Relaxed crystal structures

AgZn3GaS5 (P1), relaxed in r2SCAN+rVV10:
{"group": "P1", "cell": {"a": 6.317, "b": 6.635, "c": 10.149, "alpha": 70.98, "beta": 90, "gamma": 89.96}, "sites": [["Ag", "1a", 0, 0, 0], ["Ag", "1a", 0.4978, 0.1342, 0.4019], ["Zn", "1a", 0.0057, 0.7874, 0.4074], ["Zn", "1a", 0.0066, 0.4084, 0.1984], ["Zn", "1a", 0.4975, 0.3441, 0.9974], ["Zn", "1a", 0.5089, 0.9249, 0.8077], ["Zn", "1a", 0.5117, 0.5252, 0.6029], ["Zn", "1a", 1.003, 0.5965, 0.8031], ["Ga", "1a", 0.0053, 0.1925, 0.6004], ["Ga", "1a", 0.5059, 0.7276, 0.203], ["S", "1a", 0.1013, 0.1293, 0.4015], ["S", "1a", 0.1361, 0.5167, 0.6054], ["S", "1a", 0.1354, 0.3567, 1.0013], ["S", "1a", 0.1399, 0.9309, 0.7845], ["S", "1a", 0.1457, 0.7218, 0.2162], ["S", "1a", 0.6036, 0.9996, 0.0087], ["S", "1a", 0.6344, 0.6008, 0.7978], ["S", "1a", 0.6371, 0.7753, 0.4004], ["S", "1a", 0.6382, 0.4182, 0.1881], ["S", "1a", 0.6455, 0.1934, 0.618]]}

HgZnS2 (R3m), relaxed in r2SCAN+rVV10:
{"group": "R3m", "cell": {"a": 3.95, "c": 19.774}, "sites": [["Hg", "3a", 0, 0, 0], ["Zn", "3a", 0, 0, 0.4952], ["S", "3a", 0, 0, 0.1268], ["S", "3a", 0, 0, 0.6117]]}
